Relaxed surfaces of LaInAg2Cd8 (I41/amd)

Miller indices refer to the conventional cell with roughly a = 11.8 Å, c = 7.5 Å. A slab's termination, or an adsorbate's site, needn't be the most stable one. Unless it was free, the lattice is the bulk crystal's, which may come from another functional.

A (210) slab (16 Ag, 64 Cd, 8 In and 8 La atoms), relaxed in r2SCAN with the first 42 atoms held:
96
Lattice="7.5328 0 0 0 26.427 0 0 0 26.0191" pbc="T T F"
Cd 1.338 4.156 11.495
Cd 2.428 17.369 11.495
Cd 6.194 10.719 11.582
Cd 4.311 13.012 11.636
Cd 5.105 23.932 11.582
Cd 6.988 26.225 11.636
Ag 1.883 1.321 11.784
La 0.942 7.928 11.784
In 4.708 7.928 11.784
Ag 1.883 14.535 11.784
La 2.825 21.142 11.784
In 6.591 21.142 11.784
Cd 4.311 2.844 11.932
Cd 6.988 16.058 11.932
Cd 6.194 5.138 11.986
Cd 5.105 18.351 11.986
Cd 1.338 11.701 12.073
Cd 2.428 24.914 12.073
Cd 6.988 2.353 12.914
Cd 4.311 15.567 12.914
Ag 3.766 10.571 13.105
Ag 0 23.784 13.105
Cd 3.222 5.575 13.297
Cd 0.545 18.788 13.297
Cd 6.194 9.441 14.137
Cd 5.105 22.655 14.137
Cd 2.428 2.791 14.225
Cd 1.338 16.004 14.225
Cd 0.545 5.084 14.279
Cd 3.222 18.297 14.279
In 0.942 0 14.427
La 4.708 0 14.427
Ag 5.65 6.607 14.427
In 2.825 13.214 14.427
La 6.591 13.214 14.427
Ag 5.65 19.82 14.427
Cd 3.222 8.13 14.575
Cd 1.338 10.423 14.628
Cd 0.545 21.343 14.575
Cd 2.428 23.637 14.628
Cd 5.105 3.772 14.716
Cd 6.194 16.986 14.716
Ag 4.067 0.471 8.115
Ag 7.232 13.685 8.115
Cd 0.64 8.215 8.454
Cd 3.126 21.428 8.454
Cd 5.056 12.039 8.737
Cd 6.243 25.252 8.737
Cd 1.246 5.325 8.845
Cd 2.52 18.538 8.845
In 2.703 2.702 8.964
Cd 3.401 7.497 8.974
Cd 0.36 11.007 8.997
In 1.064 15.916 8.964
Cd 0.365 20.71 8.974
Cd 3.406 24.22 8.997
Cd 6.07 6.216 9.098
Cd 5.229 19.429 9.098
Cd 2.416 13.187 9.183
Cd 1.351 26.4 9.183
Ag 5.678 9.169 9.28
Ag 5.621 22.382 9.28
La 6.586 2.606 9.42
La 4.714 15.819 9.42
Cd 3.07 10.257 9.995
Cd 0.697 23.47 9.995
Ag 3.811 5.046 10.283
Ag 7.488 18.259 10.283
Cd 4.314 0.264 10.846
Cd 6.986 13.477 10.846
Cd 0.473 7.59 15.822
Cd 3.293 20.804 15.822
Ag 0.086 2.962 16.006
Ag 3.68 16.176 16.006
Cd 4.473 10.954 16.23
Cd 6.826 24.168 16.23
La 2.894 5.3 16.732
La 0.872 18.514 16.732
Ag 1.827 12.023 16.912
Ag 1.939 25.236 16.912
Cd 5.106 8.009 17.021
Cd 6.193 21.222 17.021
Cd 2.353 1.741 17.12
Cd 7.165 10.152 17.124
Cd 1.413 14.955 17.12
Cd 4.134 23.365 17.124
In 6.433 5.353 17.166
In 4.866 18.566 17.166
Cd 7.203 0.489 17.25
Cd 2.435 9.147 17.335
Cd 4.096 13.703 17.25
Cd 1.331 22.361 17.335
Cd 5.068 2.639 17.388
Cd 6.231 15.852 17.388
Cd 6.85 12.942 17.752
Cd 4.449 26.156 17.752

A (210) slab (16 Ag, 64 Cd, 8 In and 8 La atoms), relaxed in r2SCAN with the first 48 atoms held:
96
Lattice="7.5328 0 0 0 26.427 0 0 0 26.0191" pbc="T T F"
Ag 4.067 0.471 6.865
Ag 7.232 13.685 6.865
Cd 0.64 8.215 7.204
Cd 3.126 21.428 7.204
Cd 5.056 12.039 7.487
Cd 6.243 25.252 7.487
Cd 1.246 5.325 7.595
Cd 2.52 18.538 7.595
In 2.703 2.702 7.714
Cd 3.401 7.497 7.724
Cd 0.36 11.007 7.747
In 1.064 15.916 7.714
Cd 0.365 20.71 7.724
Cd 3.406 24.22 7.747
Cd 6.07 6.216 7.848
Cd 5.229 19.429 7.848
Cd 2.416 13.187 7.933
Cd 1.351 26.4 7.933
Ag 5.678 9.169 8.03
Ag 5.621 22.382 8.03
La 6.586 2.606 8.17
La 4.714 15.819 8.17
Cd 3.07 10.257 8.745
Cd 0.697 23.47 8.745
Ag 3.811 5.046 9.033
Ag 7.488 18.259 9.033
Cd 4.314 0.264 9.596
Cd 6.986 13.477 9.596
Cd 1.338 4.156 10.245
Cd 2.428 17.369 10.245
Cd 6.194 10.719 10.332
Cd 5.105 23.932 10.332
Cd 4.311 13.012 10.386
Cd 6.988 26.225 10.386
Ag 1.883 1.321 10.534
La 0.942 7.928 10.534
In 4.708 7.928 10.534
Ag 1.883 14.535 10.534
La 2.825 21.142 10.534
In 6.591 21.142 10.534
Cd 4.311 2.844 10.682
Cd 6.194 5.138 10.736
Cd 6.988 16.058 10.682
Cd 5.105 18.351 10.736
Cd 1.338 11.701 10.823
Cd 2.428 24.914 10.823
Cd 6.988 2.353 11.664
Cd 4.311 15.567 11.664
Cd 3.256 5.592 11.877
Ag 3.751 10.596 11.876
Cd 0.511 18.806 11.877
Ag 0.015 23.809 11.876
La 4.747 0.014 12.978
Cd 0.558 5.272 12.968
Cd 6.096 9.528 13.033
La 6.552 13.228 12.978
Cd 3.208 18.486 12.968
Cd 5.204 22.741 13.033
In 1.021 0.067 13.111
Cd 2.421 2.814 13.062
Ag 5.615 6.676 13.125
In 2.745 13.281 13.111
Cd 1.346 16.028 13.062
Ag 5.684 19.89 13.125
Cd 3.14 8.144 13.283
Cd 1.275 10.379 13.296
Cd 0.626 21.357 13.283
Cd 2.491 23.592 13.296
Cd 5.17 3.782 13.415
Cd 6.129 16.996 13.415
Cd 0.43 7.666 14.62
Cd 3.336 20.88 14.62
Ag 0.179 3.196 14.834
Ag 3.588 16.409 14.834
Cd 4.46 11.088 15.027
Cd 6.84 24.302 15.027
La 2.915 5.37 15.407
La 0.851 18.584 15.407
Ag 1.782 12.105 15.554
Ag 1.985 25.318 15.554
Cd 5.054 8.103 15.742
Cd 6.245 21.316 15.742
Cd 7.26 0.638 15.9
Cd 2.4 1.829 15.923
In 6.366 5.471 15.894
Cd 7.162 10.232 15.902
Cd 4.039 13.851 15.9
Cd 1.367 15.043 15.923
In 4.934 18.684 15.894
Cd 4.138 23.446 15.902
Cd 5.11 2.721 16.113
Cd 2.423 9.254 16.055
Cd 6.189 15.934 16.113
Cd 1.343 22.468 16.055
Cd 6.79 13.031 16.372
Cd 4.509 26.244 16.372

A (210) slab with H added as an adsorbate (16 Ag, 64 Cd, 1 H, 8 In and 8 La atoms), relaxed in r2SCAN with the first 48 atoms held:
97
Lattice="7.5328 0 0 0 26.427 0 0 0 26.0191" pbc="T T F"
Ag 4.067 0.471 6.865
Ag 7.232 13.685 6.865
Cd 0.64 8.215 7.204
Cd 3.126 21.428 7.204
Cd 5.056 12.039 7.487
Cd 6.243 25.252 7.487
Cd 1.246 5.325 7.595
Cd 2.52 18.538 7.595
In 2.703 2.702 7.714
Cd 3.401 7.497 7.724
Cd 0.36 11.007 7.747
In 1.064 15.916 7.714
Cd 0.365 20.71 7.724
Cd 3.406 24.22 7.747
Cd 6.07 6.216 7.848
Cd 5.229 19.429 7.848
Cd 2.416 13.187 7.933
Cd 1.351 26.4 7.933
Ag 5.678 9.169 8.03
Ag 5.621 22.382 8.03
La 6.586 2.606 8.17
La 4.714 15.819 8.17
Cd 3.07 10.257 8.745
Cd 0.697 23.47 8.745
Ag 3.811 5.046 9.033
Ag 7.488 18.259 9.033
Cd 4.314 0.264 9.596
Cd 6.986 13.477 9.596
Cd 1.338 4.156 10.245
Cd 2.428 17.369 10.245
Cd 6.194 10.719 10.332
Cd 5.105 23.932 10.332
Cd 4.311 13.012 10.386
Cd 6.988 26.225 10.386
Ag 1.883 1.321 10.534
La 0.942 7.928 10.534
In 4.708 7.928 10.534
Ag 1.883 14.535 10.534
La 2.825 21.142 10.534
In 6.591 21.142 10.534
Cd 4.311 2.844 10.682
Cd 6.194 5.138 10.736
Cd 6.988 16.058 10.682
Cd 5.105 18.351 10.736
Cd 1.338 11.701 10.823
Cd 2.428 24.914 10.823
Cd 6.988 2.353 11.664
Cd 4.311 15.567 11.664
Ag 3.721 10.509 11.78
Ag 0.023 23.765 11.83
Cd 3.257 5.596 11.889
Cd 0.514 18.817 11.894
La 4.734 0.021 12.98
Cd 0.557 5.28 12.976
La 6.598 13.314 13.021
Cd 1.362 16.024 13.012
Cd 3.199 18.499 12.976
Cd 5.192 22.742 13.037
In 1.019 0.039 13.113
Cd 2.415 2.811 13.058
Ag 5.62 6.696 13.117
Cd 6.081 9.576 13.063
In 2.846 13.203 13.115
Ag 5.675 19.892 13.123
Cd 3.133 8.15 13.307
Cd 1.275 10.406 13.319
Cd 0.615 21.358 13.307
Cd 2.482 23.594 13.304
Cd 5.183 3.799 13.415
Cd 6.121 17.01 13.405
Cd 0.43 7.669 14.624
Cd 3.3 20.888 14.63
Ag 3.534 16.38 14.829
Ag 0.196 3.211 14.864
Cd 6.837 24.298 14.977
Cd 4.469 11.097 15.061
La 2.909 5.356 15.421
La 0.809 18.505 15.45
Ag 1.754 12.053 15.613
Ag 1.986 25.299 15.569
Cd 5.05 8.083 15.741
Cd 1.295 14.895 15.728
Cd 6.224 21.301 15.741
Cd 7.246 0.63 15.855
Cd 2.405 1.792 15.902
In 6.373 5.474 15.906
In 4.856 18.694 15.867
Cd 4.135 23.417 15.944
Cd 7.158 10.146 15.98
Cd 3.962 13.815 16.026
Cd 6.049 15.84 16.023
Cd 5.112 2.705 16.096
Cd 2.436 9.235 16.058
Cd 1.314 22.479 16.055
Cd 6.707 12.907 16.357
Cd 4.513 26.213 16.371
H 0.281 16.524 16.7
